Relaxed point defects in SrNdSbS4 (Pnma)

Each is one defect in a periodic cell, named by the atoms that it adds and removes. Nearby atoms may have rearranged, and its site needn't be the most stable one. Unless it was free, the lattice is the bulk crystal's, which may come from another functional.

Sb in place of one S atom (Nd12S47Sb13Sr12, charge -1), loosely relaxed in r2SCAN+rVV10:
84
Lattice="11.5838 0 0 0 12.2156 0 0 0 14.5269" pbc="T T T"
S 2.049 3.035 0.089
S 2.075 7.125 0.097
S 2.049 11.215 0.087
S 5.198 3.063 1.328
S 5.191 7.12 1.288
S 5.196 11.182 1.329
Nd 7.107 1.014 1.405
Nd 7.122 5.105 1.394
Nd 7.12 9.136 1.395
Sb 10.792 3.069 1.584
Sb 10.841 7.127 1.58
Sb 10.79 11.187 1.586
Sr 3.119 1.016 2.181
Sr 3.13 5.097 2.189
Sr 3.128 9.146 2.188
S 8.603 3.059 2.835
S 8.662 7.122 2.811
S 8.601 11.186 2.836
S 0.116 1.017 3.015
S 0.137 5.091 3.026
S 0.135 9.157 3.025
S 5.964 5.223 4.113
S 5.969 9.026 4.116
S 5.904 1.02 4.172
S 2.769 3.056 4.38
S 2.809 7.125 4.423
S 2.77 11.192 4.379
Sr 8.826 1.014 5.089
Sr 8.866 5.1 5.082
Sr 8.866 9.142 5.082
Sb 5.107 7.124 5.533
Sb 4.972 3.018 5.668
Sb 4.969 11.233 5.669
Nd 1.222 1.016 5.774
S 10.92 3.071 5.923
Nd 1.325 5.076 5.864
S 10.988 7.125 5.905
Nd 1.325 9.174 5.864
S 10.917 11.177 5.924
S 7.832 7.121 7.139
S 7.764 2.982 7.197
S 7.762 11.259 7.198
S 3.743 5.002 7.382
S 3.744 9.255 7.382
Sb 3.939 1.02 7.468
S 0.603 1.015 8.558
S 0.574 5.103 8.598
Nd 10.239 7.122 8.644
S 0.575 9.142 8.599
Nd 10.243 3.034 8.686
Nd 10.243 11.212 8.687
Sb 6.549 1.015 8.87
Sb 6.525 5.065 8.869
Sb 6.526 9.184 8.867
Sr 2.711 7.126 9.393
Sr 2.575 3.128 9.573
Sr 2.574 11.124 9.574
S 8.754 5.092 10.096
S 8.755 9.154 10.095
S 8.908 1.017 10.188
S 5.65 3.102 10.341
S 5.647 7.121 10.292
S 5.65 11.141 10.343
S 11.506 3.085 11.493
S 11.462 7.123 11.497
S 11.506 11.162 11.493
S 2.992 1.018 11.71
S 2.984 5.127 11.714
S 2.986 9.122 11.714
Sr 8.507 3.045 12.333
Sr 8.499 7.125 12.335
Sr 8.504 11.204 12.331
Sb 0.815 1.014 12.968
Sb 0.788 5.105 12.953
Sb 0.789 9.139 12.952
Nd 4.499 3.066 13.12
Nd 4.508 7.125 13.116
Nd 4.499 11.187 13.121
S 6.407 1.017 13.184
S 6.43 5.091 13.176
S 6.427 9.159 13.176
S 9.55 1.014 14.44
S 9.565 5.076 14.422
S 9.562 9.168 14.422

Sb in place of one Sr atom (Nd12S48Sb13Sr11, charge +3), relaxed in r2SCAN+rVV10:
84
Lattice="11.5838 0 0 0 12.2156 0 0 0 14.5269" pbc="T T T"
S 2.007 3.266 0.021
Nd 7.204 1.008 1.329
S 5.064 7.106 1.338
S 5.056 11.278 1.342
S 5.134 2.979 1.355
Nd 7.092 5.096 1.44
Nd 6.984 9.143 1.528
Sb 10.806 2.983 1.591
Sb 10.812 7.006 1.556
Sb 10.923 11.197 1.669
Sr 3.05 5.06 2.23
Sr 3.015 9.157 2.219
Sb 3.823 1.048 2.702
S 8.598 11.156 2.75
S 8.588 3.041 2.817
S 8.583 7.155 2.777
S 0.093 0.989 3.083
S 0.107 5.087 3.053
S 0.099 9.198 3.079
S 5.832 1.023 4.102
S 5.9 5.139 4.242
S 5.888 9.126 4.246
S 2.842 3.032 4.446
S 2.845 11.253 4.428
S 2.805 7.123 4.459
Sr 8.926 1.004 5.036
Sr 8.875 5.093 5.091
Sr 8.884 9.163 5.086
Sb 5.051 7.123 5.628
Sb 4.969 3.186 5.845
Nd 1.267 9.186 5.839
Sb 4.95 11.107 5.845
Nd 1.293 1.022 5.882
S 10.961 3.06 5.922
Nd 1.269 5.101 5.871
S 10.963 7.136 5.915
S 10.946 11.219 5.916
S 7.792 2.995 7.173
S 7.829 7.1 7.179
S 7.791 11.212 7.153
S 3.8 1.031 7.348
S 3.761 4.97 7.343
S 3.747 9.304 7.319
S 0.617 1.012 8.613
S 0.618 5.107 8.637
S 0.631 9.192 8.569
Nd 10.262 11.203 8.64
Nd 10.277 3.052 8.659
Nd 10.279 7.167 8.66
Sb 6.603 1.068 8.875
Sb 6.61 5.148 8.91
Sb 6.585 9.204 8.876
Sr 2.696 3.031 9.478
Sr 2.674 7.147 9.469
Sr 2.692 11.22 9.461
S 8.804 1.024 10.106
S 8.822 5.108 10.118
S 8.769 9.184 10.094
S 5.7 3.072 10.331
S 5.68 7.145 10.338
S 5.674 11.163 10.34
S 11.491 2.942 11.504
S 11.508 7.3 11.457
S 11.514 11.157 11.514
S 2.984 0.995 11.736
S 3.016 5.101 11.672
S 2.958 9.153 11.686
Sr 8.478 3.061 12.331
Sr 8.539 7.122 12.333
Sr 8.512 11.216 12.32
Sb 0.751 0.987 12.934
Sb 0.862 4.956 12.968
Sb 0.735 9.127 12.954
Nd 4.485 3.044 13.095
Nd 4.507 7.135 13.103
Nd 4.493 11.177 13.072
S 6.416 1.003 13.178
S 6.413 5.08 13.249
S 6.508 9.173 13.32
S 9.99 9.143 14.148
S 9.601 1.089 14.398
S 9.576 5.122 14.494
S 1.873 7.281 14.482
S 1.902 10.81 14.473

Sb in place of one Sr atom (Nd12S48Sb13Sr11, charge +1), relaxed in r2SCAN+rVV10:
84
Lattice="11.5838 0 0 0 12.2156 0 0 0 14.5269" pbc="T T T"
S 2.042 7.137 0.08
S 2.017 2.902 0.2
S 2.017 11.364 0.198
S 5.176 3.075 1.328
S 5.175 7.123 1.341
S 5.177 11.173 1.328
Nd 7.027 1.018 1.44
Nd 7.089 5.079 1.421
Nd 7.087 9.165 1.422
Sb 10.692 3.146 1.493
Sb 10.69 11.089 1.491
Sb 10.829 7.119 1.661
Sb 2.556 1.021 1.867
Sr 3.142 5.068 2.236
Sr 3.142 9.182 2.236
S 8.607 7.122 2.843
S 0.272 1.019 2.943
S 8.608 3.033 2.863
S 8.609 11.214 2.86
S 0.124 5.119 3.018
S 0.124 9.13 3.016
S 5.919 5.093 4.214
S 5.917 9.167 4.214
S 5.975 1.02 4.262
S 2.809 3.052 4.413
S 2.807 7.128 4.428
S 2.811 11.203 4.413
Sr 8.883 5.089 5.093
Sr 8.884 9.159 5.091
Sr 8.85 1.016 5.161
Sb 5.004 3.038 5.634
Sb 5.004 11.214 5.634
Sb 5.002 7.126 5.678
Nd 1.356 1.02 5.839
S 10.986 3.044 5.898
Nd 1.326 5.087 5.867
S 10.979 7.128 5.915
Nd 1.324 9.168 5.867
S 10.986 11.211 5.898
S 7.835 3.069 7.203
S 7.819 7.126 7.177
S 7.836 11.174 7.204
S 3.78 1.026 7.353
S 3.777 5.114 7.361
S 3.773 9.147 7.362
S 0.632 1.02 8.602
S 0.623 5.107 8.617
Nd 10.272 7.128 8.634
S 0.624 9.148 8.619
Nd 10.296 3.057 8.652
Nd 10.297 11.199 8.655
Sb 6.589 1.02 8.868
Sb 6.592 5.089 8.865
Sb 6.597 9.167 8.863
Sr 2.722 3.057 9.43
Sr 2.751 7.128 9.415
Sr 2.721 11.203 9.432
S 8.8 1.022 10.098
S 8.801 5.097 10.106
S 8.802 9.157 10.108
S 5.686 3.051 10.326
S 5.691 7.123 10.33
S 5.684 11.198 10.325
S 11.46 3.104 11.482
S 11.456 7.123 11.549
S 11.462 11.15 11.479
S 2.97 1.022 11.696
S 2.974 5.079 11.718
S 2.973 9.171 11.718
Sr 8.464 3.046 12.322
Sr 8.42 7.127 12.307
Sr 8.468 11.211 12.319
Sb 0.715 1.004 12.832
Sb 0.781 5.134 12.924
Sb 0.787 9.085 12.936
Nd 4.512 3.041 13.142
Nd 4.49 7.129 13.129
Nd 4.511 11.216 13.14
S 6.402 1.019 13.192
S 6.405 5.093 13.191
S 6.407 9.163 13.19
S 9.524 1.019 14.448
S 9.53 5.009 14.433
S 9.527 9.245 14.433
